Relaxed point defects in MgIn4ON4 (Cmc21)

Each is one defect in a periodic cell, named by the atoms that it adds and removes. Nearby atoms may have rearranged, and its site needn't be the most stable one. Unless it was free, the lattice is the bulk crystal's, which may come from another functional.

In in place of one N atom (In49Mg12N47O12, charge -4), relaxed in r2SCAN+rVV10:
120
Lattice="10.5125 0 0 0 0 -11.2257 5.2563 15.0878 0" pbc="T T T"
In 5.248 5.081 -11.152
In 8.798 5.086 -11.201
In 12.218 5.083 -11.198
Mg 10.51 7.945 -11.163
Mg 3.51 7.956 -11.159
Mg 6.996 7.956 -11.158
N 3.592 2.059 -9.101
N 6.947 2.068 -9.11
In 10.549 2.241 -9.126
N 8.631 5.424 -9.105
N 12.369 5.406 -9.1
O 10.509 7.917 -9.085
O 3.564 7.998 -9.101
O 6.936 7.999 -9.1
N 8.778 10.864 -9.087
N 12.252 10.872 -9.088
N 5.256 10.994 -9.088
N 7.107 13.915 -9.109
N 13.938 13.944 -9.108
N 10.523 14.01 -9.091
N 5.245 5.196 -9.035
In 5.272 0.986 -8.461
In 3.458 4.12 -8.49
In 7.035 4.129 -8.49
In 5.26 13.065 -8.471
Mg 5.25 7.109 -8.365
Mg 8.674 7.262 -8.363
Mg 12.34 7.252 -8.365
In 3.536 10.012 -8.355
In 6.976 10.013 -8.355
In 8.821 12.909 -8.428
In 12.23 12.919 -8.429
In 1.98 0.835 -8.302
In 8.564 0.866 -8.309
In 10.49 4.662 -8.326
In 10.517 9.93 -8.338
N 5.261 0.99 -6.307
N 3.511 4.134 -6.326
N 6.991 4.138 -6.324
O 5.253 7.172 -6.29
O 8.724 7.218 -6.302
O 12.294 7.217 -6.304
N 5.257 12.981 -6.318
N 8.793 12.95 -6.278
N 12.241 12.955 -6.278
N 10.506 4.312 -6.162
N 10.514 9.848 -6.216
N 3.512 9.89 -6.23
N 7 9.892 -6.231
N 1.842 0.942 -6.108
N 8.678 0.954 -6.121
In 10.52 2.104 -5.865
In 3.559 2.093 -5.633
In 6.96 2.096 -5.626
In 5.25 5.115 -5.587
In 1.825 5.171 -5.568
In 8.677 5.172 -5.561
In 8.769 10.908 -5.604
In 12.258 10.912 -5.605
In 5.256 10.95 -5.612
In 7.021 13.959 -5.619
In 10.516 14.047 -5.62
In 14.01 13.972 -5.624
Mg 10.51 7.94 -5.546
Mg 3.521 7.991 -5.539
Mg 6.984 7.992 -5.539
N 10.52 2.106 -3.624
N 3.56 2.116 -3.5
N 6.961 2.116 -3.491
N 5.253 5.213 -3.457
N 8.695 5.244 -3.455
N 12.327 5.244 -3.46
O 3.513 7.937 -3.481
O 6.993 7.937 -3.482
O 10.509 7.904 -3.483
N 8.769 10.934 -3.453
N 12.262 10.938 -3.454
N 5.259 10.954 -3.458
N 7.014 13.982 -3.488
N 14.022 13.991 -3.491
N 10.517 14.061 -3.469
In 1.781 1.009 -3.055
In 8.745 1.015 -3.051
In 10.512 4.201 -3.03
In 5.258 1.028 -2.793
In 3.514 4.146 -2.802
In 6.992 4.15 -2.802
In 5.258 13.011 -2.775
In 8.774 13.002 -2.796
In 12.261 13.006 -2.798
Mg 5.252 7.107 -2.741
Mg 8.745 7.123 -2.729
Mg 12.273 7.121 -2.73
In 10.516 9.946 -2.745
In 3.51 9.973 -2.743
In 7.005 9.973 -2.742
N 1.822 0.958 -0.918
N 8.692 0.968 -0.913
N 10.507 4.24 -0.903
N 5.254 1.009 -0.654
O 5.254 7.135 -0.681
O 8.747 7.172 -0.686
O 12.271 7.169 -0.685
N 8.763 12.976 -0.655
N 12.267 12.98 -0.656
N 3.492 4.109 -0.648
N 7.009 4.114 -0.648
N 3.514 9.869 -0.623
N 6.997 9.871 -0.622
N 10.514 9.856 -0.625
N 5.257 13.013 -0.632
In 10.516 2.06 -0.458
In 3.448 2.023 -0.018
In 7.056 2.028 -0.027
In 5.255 10.95 -0.01
In 8.761 10.916 -0.017
In 12.266 10.92 -0.017
In 10.514 14.042 -0.019
In 7.019 14.096 -0.031
In 14.009 14.101 -0.032

In in place of one N atom (In49Mg12N47O12, charge +3, atomic moments summing to 0.6 μB), loosely relaxed in r2SCAN+rVV10:
120
Lattice="10.5125 0 0 0 0 -11.2257 5.2563 15.0878 0" pbc="T T T"
In 8.753 5.104 -11.16
In 12.275 5.104 -11.158
Mg 10.514 7.975 -11.164
In 5.249 6.32 -9.274
N 8.841 10.995 -9.163
N 12.177 10.999 -9.162
N 3.519 2.076 -9.093
N 6.999 2.086 -9.089
N 10.517 2.094 -9.116
O 10.513 7.911 -9.086
N 5.255 10.993 -9.124
N 7.015 14.063 -9.134
N 10.51 14.073 -9.145
N 14.009 14.067 -9.133
N 8.711 5.208 -9.023
N 12.314 5.21 -9.018
O 3.671 7.917 -9.007
O 6.842 7.907 -9.025
In 7.082 10.108 -8.559
In 13.938 10.116 -8.555
In 1.736 1.016 -8.468
In 5.263 1.002 -8.451
In 8.779 1.023 -8.468
In 10.508 4.134 -8.452
In 8.774 13.049 -8.468
In 5.255 13.059 -8.457
In 12.251 13.053 -8.468
In 10.511 9.952 -8.372
In 3.434 4.04 -8.329
In 7.057 4.059 -8.325
Mg 8.745 7.114 -8.309
Mg 12.279 7.118 -8.304
Mg 5.25 8.458 -7.339
N 3.616 9.719 -6.422
N 6.895 9.716 -6.426
N 5.263 0.938 -6.308
N 1.752 0.991 -6.322
N 8.772 0.991 -6.321
N 10.517 4.08 -6.309
O 8.782 7.109 -6.264
O 12.244 7.112 -6.262
N 10.512 9.831 -6.256
N 8.737 12.925 -6.324
N 12.29 12.926 -6.324
N 5.257 12.977 -6.312
N 3.535 4.099 -6.195
N 6.989 4.095 -6.184
O 5.254 7.167 -5.879
In 8.705 10.858 -5.706
In 12.318 10.86 -5.704
In 5.256 10.951 -5.651
In 7.014 14.03 -5.666
In 10.514 13.959 -5.666
In 14.013 14.031 -5.665
In 3.518 1.976 -5.639
In 7.009 1.977 -5.635
In 10.518 2.023 -5.628
In 8.797 5.066 -5.557
In 12.237 5.068 -5.561
Mg 10.512 7.924 -5.532
In 5.261 5.073 -5.403
Mg 3.359 7.923 -5.39
Mg 7.152 7.92 -5.396
N 8.735 10.924 -3.553
N 12.29 10.925 -3.551
N 3.502 2.001 -3.506
N 7.017 2.003 -3.5
N 10.516 2.069 -3.477
O 10.514 7.904 -3.482
N 5.256 10.915 -3.505
N 7.004 14.035 -3.522
N 10.513 14.025 -3.525
N 14.022 14.038 -3.521
N 8.785 5.2 -3.444
N 12.245 5.2 -3.449
O 3.442 7.945 -3.401
O 7.073 7.945 -3.405
N 5.255 5.145 -3.203
In 3.394 4.029 -2.889
In 7.119 4.033 -2.885
Mg 5.258 7.197 -2.879
In 10.513 9.963 -2.852
In 5.257 13.001 -2.868
In 8.758 12.995 -2.883
In 12.27 12.995 -2.882
In 1.741 0.981 -2.839
In 5.261 0.976 -2.846
In 8.779 0.983 -2.835
In 10.515 4.121 -2.801
Mg 8.798 7.095 -2.702
Mg 12.229 7.093 -2.702
In 3.496 9.994 -2.719
In 7.017 9.994 -2.722
O 5.262 7.275 -0.775
N 1.752 1.012 -0.688
N 5.26 1.022 -0.695
N 8.763 1.017 -0.684
N 3.434 4.064 -0.711
N 7.069 4.077 -0.705
In 5.248 5.108 -0.686
N 10.512 9.856 -0.723
N 5.254 13.021 -0.722
N 8.764 13.016 -0.733
N 12.26 13.016 -0.732
N 10.514 4.141 -0.637
O 8.758 7.144 -0.638
O 12.271 7.143 -0.637
N 3.488 9.927 -0.592
N 7.023 9.931 -0.595
In 5.255 10.991 -0.062
In 8.817 10.974 -0.097
In 12.208 10.974 -0.096
In 7.01 14.045 -0.065
In 14.012 14.049 -0.063
In 10.512 14.055 -0.073
In 3.507 2.03 -0.026
In 7.01 2.039 -0.021
In 10.516 2.057 -0.042
Mg 3.492 8.002 -0.019
Mg 7.028 8.007 -0.022

In in place of one N atom (In49Mg12N47O12, charge -1, atomic moments summing to 0.7 μB), loosely relaxed in r2SCAN+rVV10:
120
Lattice="10.5125 0 0 0 0 -11.2257 5.2563 15.0878 0" pbc="T T T"
In 5.257 5.12 -11.175
In 8.758 5.093 -11.175
In 12.261 5.088 -11.174
Mg 10.508 7.944 -11.167
Mg 3.487 7.986 -11.181
Mg 7.014 7.995 -11.186
In 5.198 10.972 -9.433
N 3.567 2.138 -9.086
N 6.972 2.119 -9.086
N 10.513 2.073 -9.091
N 8.766 5.143 -9.056
N 12.239 5.121 -9.056
N 5.264 5.23 -9.059
O 3.383 7.756 -9.106
O 7.099 7.825 -9.106
O 10.501 7.873 -9.108
N 8.742 10.92 -9.076
N 12.26 10.909 -9.067
N 10.532 14.046 -9.086
N 7.099 14.219 -9.087
N 13.991 14.176 -9.076
In 8.754 13.004 -8.474
In 12.302 12.994 -8.471
In 5.262 1.009 -8.436
In 1.807 1.144 -8.44
In 8.725 1.111 -8.439
In 10.499 4.104 -8.427
In 3.528 4.182 -8.437
In 6.986 4.164 -8.435
Mg 8.799 7.032 -8.371
Mg 12.192 7.006 -8.373
Mg 5.25 7.145 -8.41
In 10.498 9.934 -8.432
In 5.311 13.316 -8.31
In 13.843 9.715 -8.159
In 7.153 9.788 -8.153
N 5.26 1.037 -6.279
N 1.77 1.076 -6.288
N 8.751 1.073 -6.288
N 7.001 4.146 -6.276
N 10.507 4.115 -6.27
N 3.507 4.151 -6.277
O 8.765 7.132 -6.303
O 12.244 7.13 -6.305
O 5.252 7.154 -6.322
N 10.502 9.856 -6.299
N 8.785 13.026 -6.32
N 12.254 13.028 -6.319
N 5.266 13.103 -6.141
N 3.447 9.859 -6.006
N 7.046 9.869 -6.006
In 3.524 2.098 -5.612
In 6.999 2.093 -5.611
In 10.515 2.062 -5.602
In 5.256 5.121 -5.558
In 8.764 5.097 -5.556
In 12.253 5.093 -5.557
In 5.245 10.992 -5.646
In 8.834 10.999 -5.638
In 12.176 10.998 -5.647
In 7.092 14.123 -5.642
In 10.52 14.077 -5.627
In 13.952 14.118 -5.646
Mg 3.494 7.877 -5.542
Mg 7.007 7.886 -5.544
Mg 10.506 7.972 -5.549
N 3.522 2.108 -3.466
N 7.003 2.104 -3.466
N 10.516 2.07 -3.457
O 3.497 7.826 -3.517
O 7.01 7.835 -3.513
O 10.509 7.939 -3.473
N 8.843 11.016 -3.502
N 12.174 11.016 -3.51
N 7.091 14.128 -3.51
N 10.52 14.082 -3.471
N 13.948 14.123 -3.51
N 5.257 5.207 -3.437
N 8.767 5.19 -3.437
N 12.253 5.189 -3.438
N 5.251 10.992 -3.385
In 7.111 9.915 -3.035
In 13.903 9.909 -3.04
In 5.264 13.178 -3.013
In 5.262 1.038 -2.816
In 1.778 1.064 -2.802
In 8.746 1.057 -2.8
In 10.51 4.133 -2.817
In 3.507 4.162 -2.818
In 7.004 4.158 -2.817
In 8.777 13.037 -2.782
In 12.261 13.033 -2.782
Mg 5.252 7.106 -2.721
Mg 8.767 7.091 -2.73
Mg 12.252 7.09 -2.729
In 10.512 9.975 -2.692
N 3.425 9.808 -0.892
N 7.077 9.818 -0.886
N 5.269 13.129 -0.871
In 5.25 10.95 -0.849
N 1.77 1.036 -0.66
N 5.262 1.002 -0.666
N 8.754 1.023 -0.656
N 3.511 4.13 -0.667
N 7 4.125 -0.666
N 10.507 4.113 -0.668
O 8.768 7.126 -0.676
O 12.245 7.12 -0.675
O 5.254 7.158 -0.662
N 10.512 9.879 -0.573
N 8.754 12.99 -0.635
N 12.291 12.982 -0.631
In 3.526 2.07 -0.004
In 7.002 2.065 -0.004
In 10.516 2.056 -0.011
In 8.703 10.905 -0.025
In 12.325 10.897 -0.015
In 10.524 14.033 -0.005
In 14.055 14.044 -0.004
In 6.993 14.056 -0.009

In in place of one Mg atom (In49Mg11N48O12, charge +1), loosely relaxed in r2SCAN+rVV10:
120
Lattice="10.5125 0 0 0 0 -11.2257 5.2563 15.0878 0" pbc="T T T"
In 1.769 5.053 -11.186
In 5.258 5.095 -11.195
In 8.747 5.052 -11.186
Mg 3.547 7.968 -11.16
Mg 6.966 7.968 -11.159
In 10.513 8.014 -11.18
N 3.505 2.083 -9.102
N 7.01 2.083 -9.102
N 10.514 2.09 -9.103
N 5.256 5.209 -9.072
N 8.761 5.215 -9.071
N 12.264 5.215 -9.071
O 3.506 7.94 -9.101
O 7.008 7.94 -9.1
N 5.256 10.966 -9.101
N 8.763 10.961 -9.094
N 12.26 10.962 -9.094
N 7.003 14.07 -9.104
N 10.51 14.067 -9.098
N 14.017 14.07 -9.103
O 10.515 7.947 -9.031
In 1.753 1.036 -8.451
In 8.764 1.036 -8.45
In 3.509 4.143 -8.454
In 7.004 4.143 -8.454
In 10.513 4.149 -8.452
In 5.259 1.035 -8.448
Mg 5.256 7.114 -8.361
In 3.51 9.984 -8.378
In 7.003 9.984 -8.377
In 5.254 13.027 -8.438
In 8.754 13.036 -8.437
In 12.267 13.036 -8.437
Mg 8.723 7.105 -8.328
Mg 12.303 7.105 -8.329
In 10.513 10.034 -8.32
N 1.753 1.021 -6.299
N 5.259 1.018 -6.298
N 8.764 1.021 -6.299
N 3.507 4.121 -6.299
N 7.007 4.121 -6.299
N 10.513 4.124 -6.298
O 5.257 7.147 -6.3
O 8.757 7.147 -6.28
O 12.27 7.147 -6.281
N 3.506 9.882 -6.257
N 7.006 9.882 -6.257
N 5.254 13.003 -6.288
N 8.756 13.007 -6.289
N 12.265 13.007 -6.289
N 10.512 9.891 -6.209
In 3.507 2.06 -5.641
In 7.01 2.06 -5.641
In 10.515 2.063 -5.64
In 5.257 5.104 -5.582
In 8.759 5.094 -5.579
In 12.268 5.094 -5.58
Mg 3.515 7.971 -5.562
Mg 6.998 7.971 -5.561
Mg 10.513 7.962 -5.558
In 5.256 10.943 -5.64
In 8.741 10.953 -5.634
In 12.283 10.953 -5.635
In 7.003 14.061 -5.643
In 10.51 14.057 -5.643
In 14.018 14.061 -5.643
N 3.506 2.076 -3.491
N 7.009 2.076 -3.49
N 10.514 2.083 -3.489
N 5.256 5.201 -3.458
N 8.758 5.192 -3.457
N 12.266 5.193 -3.457
O 3.51 7.94 -3.495
O 7.002 7.939 -3.496
O 10.511 7.937 -3.47
N 5.255 10.961 -3.479
N 8.743 10.972 -3.474
N 12.279 10.972 -3.475
N 7.002 14.069 -3.49
N 10.51 14.063 -3.49
N 14.017 14.069 -3.49
In 3.509 4.136 -2.85
In 1.753 1.033 -2.842
In 5.258 1.029 -2.843
In 8.764 1.033 -2.842
In 7.003 4.135 -2.85
In 10.513 4.141 -2.848
Mg 5.257 7.109 -2.763
Mg 8.738 7.105 -2.805
Mg 12.288 7.105 -2.804
In 3.51 9.975 -2.767
In 7.001 9.975 -2.766
In 10.512 10 -2.842
In 5.254 13.025 -2.832
In 8.754 13.037 -2.83
In 12.266 13.037 -2.83
N 1.754 1.023 -0.688
N 5.258 1.013 -0.69
N 8.764 1.023 -0.688
N 3.515 4.109 -0.691
N 7 4.108 -0.691
N 10.514 4.127 -0.687
O 5.257 7.142 -0.689
O 8.712 7.121 -0.711
O 12.315 7.121 -0.712
N 10.512 9.963 -0.682
N 5.254 13.001 -0.679
N 8.756 13.019 -0.678
N 12.264 13.019 -0.678
N 3.499 9.873 -0.637
N 7.012 9.872 -0.638
In 3.512 2.051 -0.026
In 7.007 2.051 -0.027
In 10.516 2.059 -0.027
In 5.256 10.945 -0.031
In 8.719 10.984 -0.021
In 12.305 10.985 -0.02
In 6.998 14.066 -0.03
In 10.51 14.061 -0.023
In 14.023 14.066 -0.029

N in place of one O atom (In96Mg24N97O23, charge -1), relaxed in r2SCAN+rVV10:
240
Lattice="-10.5125 0 11.2257 -10.5125 0 -11.2257 -8.7604 -15.0878 0" pbc="T T T"
N -19.273 -13.001 -9.095
N -17.49 -9.924 -9.066
O -15.733 -7.158 -9.126
N -14.025 -4.127 -9.108
N -12.269 -1.021 -9.106
In -21.025 -14.054 -8.454
In -17.522 -14.053 -8.454
In -15.751 -10.959 -8.454
In -19.274 -10.919 -8.461
In -14.024 -2.07 -8.451
In -10.515 -2.065 -8.457
Mg -17.53 -7.982 -8.395
Mg -14.006 -7.976 -8.389
In -15.792 -5.121 -8.407
In -12.271 -5.109 -8.408
N -21.024 -14.068 -6.298
N -17.519 -14.068 -6.298
N -19.273 -10.963 -6.296
N -15.759 -10.973 -6.293
O -17.493 -7.951 -6.291
O -14.006 -7.942 -6.316
N -15.766 -5.203 -6.274
N -12.264 -5.204 -6.283
N -14.015 -2.081 -6.297
N -10.512 -2.08 -6.305
In -14.018 -4.15 -5.664
In -17.525 -4.147 -5.667
In -10.515 -4.146 -5.67
In -12.263 -1.033 -5.65
In -8.761 -1.033 -5.65
In -22.777 -13.027 -5.638
In -19.272 -13.019 -5.645
In -15.765 -13.028 -5.639
In -21.031 -9.978 -5.591
In -17.516 -9.979 -5.592
In -14.012 -9.98 -5.588
Mg -19.275 -7.115 -5.629
Mg -15.76 -7.115 -5.582
Mg -12.261 -7.114 -5.589
In -15.768 -1.033 -5.646
N -22.777 -13.009 -3.485
N -19.272 -13.01 -3.49
N -15.767 -13.01 -3.486
N -12.264 -13.004 -3.487
N -21.028 -9.892 -3.46
N -17.518 -9.892 -3.461
N -14.014 -9.884 -3.462
N -10.512 -9.887 -3.475
O -19.273 -7.153 -3.528
O -15.76 -7.148 -3.507
O -12.263 -7.147 -3.522
O -8.76 -7.15 -3.534
N -17.514 -4.12 -3.497
N -14.011 -4.125 -3.501
N -10.517 -4.121 -3.516
N -7.003 -4.12 -3.515
N -15.767 -1.02 -3.49
N -12.263 -1.022 -3.496
N -8.761 -1.024 -3.496
N -5.259 -1.022 -3.494
In -19.273 -10.943 -2.852
In -24.53 -14.056 -2.838
In -21.024 -14.06 -2.84
In -17.52 -14.06 -2.841
In -14.014 -14.059 -2.838
In -22.781 -10.942 -2.849
In -15.766 -10.942 -2.849
In -12.261 -10.937 -2.843
Mg -21.025 -7.971 -2.791
Mg -17.52 -7.971 -2.792
Mg -14.009 -7.969 -2.775
Mg -10.511 -7.971 -2.792
In -19.273 -5.113 -2.81
In -15.765 -5.106 -2.787
In -12.258 -5.109 -2.782
In -8.76 -5.105 -2.808
In -17.522 -2.066 -2.838
In -14.015 -2.069 -2.837
In -10.512 -2.071 -2.834
In -7.01 -2.071 -2.833
N -28.036 -14.06 -0.683
N -24.53 -14.068 -0.684
N -21.024 -14.071 -0.686
N -17.519 -14.07 -0.687
N -14.014 -14.07 -0.685
N -10.509 -14.062 -0.683
N -26.287 -10.961 -0.686
N -22.78 -10.966 -0.688
N -19.273 -10.967 -0.69
N -15.765 -10.966 -0.688
N -12.259 -10.962 -0.686
N -8.761 -10.951 -0.683
O -24.531 -7.939 -0.704
O -21.026 -7.939 -0.713
O -17.521 -7.938 -0.713
O -14.015 -7.939 -0.705
O -10.534 -7.946 -0.744
O -6.988 -7.945 -0.744
N -22.78 -5.202 -0.659
N -19.273 -5.203 -0.675
N -15.765 -5.202 -0.659
N -12.257 -5.203 -0.659
N -8.759 -5.193 -0.701
N -5.261 -5.202 -0.658
N -21.026 -2.078 -0.684
N -17.522 -2.078 -0.684
N -14.014 -2.084 -0.685
N -10.511 -2.087 -0.685
N -7.009 -2.087 -0.685
N -3.505 -2.081 -0.684
In -21.024 -4.147 -0.055
In -17.521 -4.148 -0.055
In -26.281 -13.017 -0.026
In -22.776 -13.025 -0.029
In -19.271 -13.025 -0.031
In -15.767 -13.025 -0.029
In -12.263 -13.018 -0.026
In -8.761 -13.007 -0.021
In -24.534 -9.978 0.025
In -21.026 -9.979 0.015
In -17.519 -9.979 0.015
In -14.012 -9.978 0.024
In -10.511 -9.954 0.037
In -7.011 -9.953 0.036
Mg -22.78 -7.117 0.025
Mg -19.273 -7.115 0.018
Mg -15.767 -7.117 0.025
Mg -12.254 -7.118 0.034
Mg -8.76 -7.107 0.044
Mg -5.266 -7.117 0.036
In -14.007 -4.151 -0.041
In -10.497 -4.158 -0.023
In -7.022 -4.158 -0.023
In -3.511 -4.149 -0.041
In -19.274 -1.027 -0.038
In -15.766 -1.034 -0.037
In -12.259 -1.038 -0.031
In -8.76 -1.037 -0.031
In -5.262 -1.037 -0.031
In -1.755 -1.029 -0.035
N -26.271 -13.024 2.125
N -22.774 -13.01 2.123
N -19.274 -13.006 2.122
N -15.772 -13.007 2.123
N -12.273 -13.02 2.125
N -21.023 -9.884 2.142
N -17.525 -9.883 2.141
O -22.769 -7.151 2.097
O -15.776 -7.151 2.097
O -12.297 -7.159 2.099
N -8.76 -7.2 2.096
O -19.273 -7.148 2.092
N -21.026 -4.124 2.107
N -17.519 -4.125 2.107
N -14.007 -4.131 2.117
N -10.503 -4.104 2.13
N -7.018 -4.105 2.13
N -19.274 -1.02 2.117
N -15.762 -1.03 2.117
N -12.263 -1.017 2.122
N -8.762 -1.011 2.122
N -5.261 -1.021 2.122
N -24.518 -9.891 2.151
N -14.028 -9.891 2.151
N -10.544 -9.923 2.159
In -24.521 -14.068 2.773
In -21.023 -14.059 2.773
In -17.523 -14.055 2.774
In -14.023 -14.063 2.774
In -12.283 -10.958 2.772
In -22.771 -10.945 2.76
In -19.274 -10.941 2.755
In -15.777 -10.943 2.761
Mg -21.022 -7.971 2.829
Mg -17.523 -7.97 2.829
Mg -14.026 -7.976 2.837
Mg -10.503 -7.982 2.828
In -8.761 -5.231 2.801
In -19.273 -5.106 2.818
In -15.762 -5.109 2.818
In -12.239 -5.123 2.819
In -17.52 -2.066 2.769
In -14.008 -2.075 2.775
In -10.507 -2.071 2.782
In -7.017 -2.072 2.781
N -24.525 -14.072 4.928
N -21.024 -14.064 4.929
N -17.522 -14.063 4.93
N -14.018 -14.068 4.93
N -22.775 -10.966 4.92
N -19.274 -10.965 4.914
N -15.772 -10.966 4.921
N -12.274 -10.972 4.934
O -10.542 -7.951 4.937
O -21.024 -7.94 4.9
O -17.523 -7.939 4.9
O -14.028 -7.942 4.91
N -19.272 -5.201 4.943
N -15.768 -5.204 4.944
N -17.522 -2.08 4.921
N -14.017 -2.083 4.929
N -10.516 -2.07 4.937
N -7.007 -2.072 4.937
N -12.266 -5.203 4.952
N -8.76 -5.18 4.971
In -22.776 -13.022 5.586
In -19.273 -13.019 5.587
In -15.768 -13.022 5.587
In -21.024 -9.981 5.63
In -17.524 -9.981 5.629
In -14.022 -9.98 5.639
Mg -19.274 -7.115 5.629
Mg -15.773 -7.114 5.637
Mg -12.274 -7.116 5.645
In -14.014 -4.151 5.563
In -17.517 -4.146 5.556
In -10.508 -4.146 5.559
In -15.769 -1.036 5.578
In -12.268 -1.03 5.58
In -8.761 -1.03 5.581
N -19.274 -13 7.739
N -15.769 -13.004 7.739
O -15.769 -7.146 7.704
O -12.273 -7.149 7.719
N -14.022 -4.124 7.726
N -10.52 -4.12 7.729
N -12.268 -1.017 7.736
N -8.762 -1.016 7.738
N -17.523 -9.886 7.75
N -14.021 -9.884 7.765
In -21.024 -14.053 8.39
In -17.523 -14.051 8.389
In -19.274 -10.932 8.385
In -15.775 -10.936 8.383
Mg -17.521 -7.97 8.433
In -15.775 -5.108 8.444
In -12.268 -5.107 8.439
In -14.019 -2.068 8.39
In -10.515 -2.066 8.388
Mg -14.024 -7.97 8.452
